Relaxed surfaces of ScMn6Sn7 (R3m)

Miller indices refer to the conventional cell with roughly a = 5.5 Å, c = 31.9 Å. A slab's termination, or an adsorbate's site, needn't be the most stable one. Unless it was free, the lattice is the bulk crystal's, which may come from another functional.

A (0001) slab (12 Mn, 2 Sc and 14 Sn atoms), relaxed in RPBE with the first 6 atoms held:
28
Lattice="5.4848 0 0 0 9.4869 0 0 0 24.2374" pbc="T T F"
Sc 0 3.211 11.824
Sc 2.742 7.954 11.824
Sn 0 0.019 12.055
Sn 2.742 1.616 12.069
Sn 2.742 4.762 12.055
Sn 0 6.359 12.069
Sn 2.742 4.702 7.412
Sn 0 9.445 7.412
Sn 0 3.252 8.81
Sn 2.742 7.996 8.81
Mn 1.354 0.869 9.778
Mn 4.131 0.869 9.778
Mn 2.742 3.151 9.774
Mn 1.389 5.612 9.778
Mn 4.096 5.612 9.778
Mn 0 7.894 9.774
Mn 1.371 0.803 14.347
Mn 4.113 0.803 14.347
Mn 2.742 3.174 14.345
Mn 1.371 5.547 14.347
Mn 4.114 5.547 14.347
Mn 0 7.917 14.345
Sn 0 3.194 14.883
Sn 2.742 7.938 14.883
Sn 2.742 4.723 16.742
Sn 0 9.467 16.742
Sn 2.742 1.568 16.775
Sn 0 6.312 16.775

A (0001) slab with H added as an adsorbate (1 H, 24 Mn, 4 Sc and 28 Sn atoms), relaxed in RPBE with the first 24 atoms held:
57
Lattice="5.4848 9.4869 0 -5.4848 9.4869 0 0 0 24.2374" pbc="T T F"
Sn 0 6.312 6.213
Sn 0 9.467 6.246
Sn -2.742 11.055 6.213
Sn 2.742 11.055 6.213
Sn -2.742 14.21 6.246
Sn 2.742 14.21 6.246
Sn 0 15.799 6.213
Sn 0 18.954 6.246
Sn 0 3.194 8.105
Sn -2.742 7.938 8.105
Sn 2.742 7.938 8.105
Sn 0 12.681 8.105
Mn -1.371 5.547 8.64
Mn 1.371 5.547 8.64
Mn 0 7.917 8.642
Mn -4.113 10.29 8.64
Mn -1.371 10.29 8.64
Mn 1.371 10.29 8.64
Mn 4.113 10.29 8.64
Mn -2.742 12.661 8.642
Mn 2.742 12.661 8.642
Mn -1.371 15.034 8.64
Mn 1.371 15.034 8.64
Mn 0 17.404 8.642
Sn 0 0.024 10.917
Sn -2.752 4.772 10.93
Sn 2.753 4.772 10.93
Sn 0 6.349 10.922
Sn 0 9.504 10.906
Sn -2.74 11.102 10.913
Sn 2.74 11.102 10.913
Sn 0 15.848 10.92
Sc 0 3.216 11.191
Sc -2.739 7.964 11.181
Sc 2.74 7.963 11.181
Sc 0 12.697 11.216
Mn -1.392 5.608 13.22
Mn 1.393 5.608 13.22
Mn 0 7.895 13.185
Mn -4.125 10.349 13.191
Mn -1.341 10.349 13.18
Mn 1.341 10.349 13.18
Mn 4.125 10.349 13.191
Mn -2.724 12.631 13.198
Mn 2.725 12.631 13.198
Mn -1.385 15.085 13.233
Mn 1.386 15.085 13.233
Mn 0 17.413 13.22
H 0 15.744 14.126
Sn 0.001 3.242 14.194
Sn -2.7 8.015 14.175
Sn 2.701 8.015 14.175
Sn 0 12.686 14.233
Sn 0.001 0.064 15.557
Sn 0 9.424 15.561
Sn -2.749 14.093 15.58
Sn 2.751 14.093 15.58

A (0001) slab with Cl added as an adsorbate (1 Cl, 24 Mn, 4 Sc and 28 Sn atoms, net moment 0.3 μB), relaxed in RPBE with the first 24 atoms held:
57
Lattice="5.4848 9.4869 0 -5.4848 9.4869 0 0 0 24.2374" pbc="T T F"
Sn 0 6.312 6.213
Sn 0 9.467 6.246
Sn -2.742 11.055 6.213
Sn 2.742 11.055 6.213
Sn -2.742 14.21 6.246
Sn 2.742 14.21 6.246
Sn 0 15.799 6.213
Sn 0 18.954 6.246
Sn 0 3.194 8.105
Sn -2.742 7.938 8.105
Sn 2.742 7.938 8.105
Sn 0 12.681 8.105
Mn -1.371 5.547 8.64
Mn 1.371 5.547 8.64
Mn 0 7.917 8.642
Mn -4.113 10.29 8.64
Mn -1.371 10.29 8.64
Mn 1.371 10.29 8.64
Mn 4.113 10.29 8.64
Mn -2.742 12.661 8.642
Mn 2.742 12.661 8.642
Mn -1.371 15.034 8.64
Mn 1.371 15.034 8.64
Mn 0 17.404 8.642
Sn -2.742 4.765 10.928
Sn 2.742 4.779 10.92
Sn 0.003 6.361 10.935
Sn 0.011 9.502 10.921
Sn 5.474 9.502 10.921
Sn -2.742 11.099 10.881
Sn 2.742 11.098 10.932
Sn -0.003 15.848 10.935
Sc 0.008 3.214 11.187
Sc -2.742 7.968 11.176
Sc 2.742 7.967 11.203
Sc -0.008 12.701 11.187
Mn -4.12 10.374 13.142
Mn -1.364 10.374 13.142
Mn -1.388 5.615 13.214
Mn 1.403 5.611 13.227
Mn 0.013 7.915 13.239
Mn 1.344 10.333 13.229
Mn 4.141 10.333 13.229
Mn -2.742 12.627 13.159
Mn 2.742 12.634 13.223
Mn -1.403 15.098 13.227
Mn 1.388 15.102 13.214
Mn -0.013 17.402 13.239
Sn 0.001 3.244 14.19
Sn -2.742 8.002 14.176
Sn 2.742 8.01 14.237
Sn -0.001 12.731 14.19
Sn -5.312 9.558 15.586
Sn -0.173 9.558 15.586
Sn -2.742 14.074 15.567
Sn 2.742 14.223 15.591
Cl 2.742 8.061 16.792

A (0001) slab with Cl added as an adsorbate (1 Cl, 24 Mn, 4 Sc and 28 Sn atoms, net moment 0.8 μB), relaxed in RPBE with the first 24 atoms held:
57
Lattice="5.4848 9.4869 0 -5.4848 9.4869 0 0 0 24.2374" pbc="T T F"
Sn 0 6.312 6.213
Sn 0 9.467 6.246
Sn -2.742 11.055 6.213
Sn 2.742 11.055 6.213
Sn -2.742 14.21 6.246
Sn 2.742 14.21 6.246
Sn 0 15.799 6.213
Sn 0 18.954 6.246
Sn 0 3.194 8.105
Sn -2.742 7.938 8.105
Sn 2.742 7.938 8.105
Sn 0 12.681 8.105
Mn -1.371 5.547 8.64
Mn 1.371 5.547 8.64
Mn 0 7.917 8.642
Mn -4.113 10.29 8.64
Mn -1.371 10.29 8.64
Mn 1.371 10.29 8.64
Mn 4.113 10.29 8.64
Mn -2.742 12.661 8.642
Mn 2.742 12.661 8.642
Mn -1.371 15.034 8.64
Mn 1.371 15.034 8.64
Mn 0 17.404 8.642
Sn 0 0.015 10.873
Sn -2.729 4.769 10.937
Sn 2.729 4.769 10.937
Sn 0 9.496 10.931
Sn -2.73 11.104 10.907
Sn 2.73 11.104 10.907
Sn 0 15.829 10.915
Sn 0 6.365 10.964
Sc 0 3.201 11.206
Sc -2.748 7.961 11.181
Sc 2.748 7.961 11.181
Sc 0 12.701 11.169
Mn -4.156 10.345 13.116
Mn 4.156 10.345 13.116
Mn 0 17.41 13.142
Mn -1.38 10.337 13.199
Mn 1.38 10.337 13.199
Mn -2.777 12.618 13.21
Mn 2.777 12.618 13.21
Mn -1.383 15.125 13.214
Mn 1.383 15.125 13.214
Mn -1.419 5.57 13.28
Mn 1.419 5.57 13.28
Mn 0 7.968 13.296
Sn 0 3.08 14.206
Sn -2.885 8.087 14.154
Sn 2.885 8.087 14.154
Sn 0 12.73 14.154
Cl 0 6.418 15.255
Sn 0 0.001 15.549
Sn 0 9.806 15.603
Sn -2.503 14.047 15.601
Sn 2.503 14.047 15.601

A (0001) slab (24 Mn, 4 Sc and 28 Sn atoms), relaxed in RPBE with the first 24 atoms held:
56
Lattice="5.4848 9.4869 0 -5.4848 9.4869 0 0 0 24.2374" pbc="T T F"
Sn 0 6.312 6.213
Sn 0 9.467 6.246
Sn -2.742 11.055 6.213
Sn 2.742 11.055 6.213
Sn -2.742 14.21 6.246
Sn 2.742 14.21 6.246
Sn 0 15.799 6.213
Sn 0 18.954 6.246
Sn 0 3.194 8.105
Sn -2.742 7.938 8.105
Sn 2.742 7.938 8.105
Sn 0 12.681 8.105
Mn -1.371 5.547 8.64
Mn 1.371 5.547 8.64
Mn 0 7.917 8.642
Mn -4.113 10.29 8.64
Mn -1.371 10.29 8.64
Mn 1.371 10.29 8.64
Mn 4.113 10.29 8.64
Mn -2.742 12.661 8.642
Mn 2.742 12.661 8.642
Mn -1.371 15.034 8.64
Mn 1.371 15.034 8.64
Mn 0 17.404 8.642
Sn 0 0.022 10.92
Sn -2.742 4.766 10.92
Sn 2.742 4.766 10.92
Sn 0 6.357 10.92
Sn 0 9.51 10.92
Sn -2.742 11.1 10.92
Sn 2.742 11.1 10.92
Sn 0 15.844 10.92
Sc 0 3.217 11.19
Sc -2.742 7.962 11.19
Sc 2.742 7.962 11.19
Sc 0 12.706 11.195
Mn -1.393 5.612 13.206
Mn 1.393 5.612 13.206
Mn 0 7.896 13.208
Mn -4.135 10.356 13.206
Mn -1.349 10.356 13.206
Mn 1.349 10.356 13.206
Mn 4.135 10.356 13.206
Mn -2.741 12.641 13.208
Mn 2.741 12.641 13.208
Mn -1.392 15.101 13.205
Mn 1.392 15.101 13.205
Mn 0 17.383 13.208
Sn 0 3.255 14.197
Sn -2.743 7.998 14.198
Sn 2.743 7.998 14.198
Sn 0 12.742 14.204
Sn 0 9.44 15.578
Sn -2.739 14.186 15.578
Sn 2.739 14.186 15.578
Sn 0 18.927 15.58
